Relaxed point defects in Zr4C3 (C2/m)

Each is one defect in a periodic cell, named by the atoms that it adds and removes. Nearby atoms may have rearranged, and its site needn't be the most stable one. Unless it was free, the lattice is the bulk crystal's, which may come from another functional.

One interstitial H atom (C15HZr20), relaxed in r2SCAN with the lattice free:
36
Lattice="6.1502 5.0129 0.0219 8.776 15.0386 -5.0383 9.6757 16.7087 5.1025" pbc="T T T"
C 14.889 20.048 -4.984
C 11.218 15.038 -3.666
C 11.234 18.379 -3.651
Zr 9.151 11.69 -2.67
Zr 9.149 15.038 -2.676
Zr 15.299 23.394 -2.654
H 7.426 10.023 -2.476
Zr 5.701 8.355 -2.281
Zr 11.848 16.706 -2.26
Zr 11.849 20.049 -2.253
C 3.634 5.007 -1.286
C 9.769 13.361 -1.284
C 9.766 16.71 -1.279
C 15.915 25.064 -1.255
Zr 1.612 1.669 -0.119
Zr 7.765 10.021 -0.096
Zr 13.912 18.372 -0.075
Zr 13.911 21.719 -0.065
Zr 20.061 30.075 -0.046
C 6.111 8.352 0.054
C 12.261 16.705 0.075
C 12.266 20.048 0.076
C 18.417 28.402 0.097
Zr 4.466 6.679 0.197
Zr 10.616 15.035 0.215
Zr 16.766 23.394 0.247
Zr 16.762 26.733 0.246
Zr 22.916 35.085 0.27
C 8.613 11.69 1.406
C 14.762 20.043 1.43
C 14.758 23.393 1.435
Zr 12.678 16.705 2.404
Zr 12.68 20.048 2.411
Zr 9.228 13.36 2.805
Zr 15.379 21.716 2.827
C 13.294 18.374 3.802
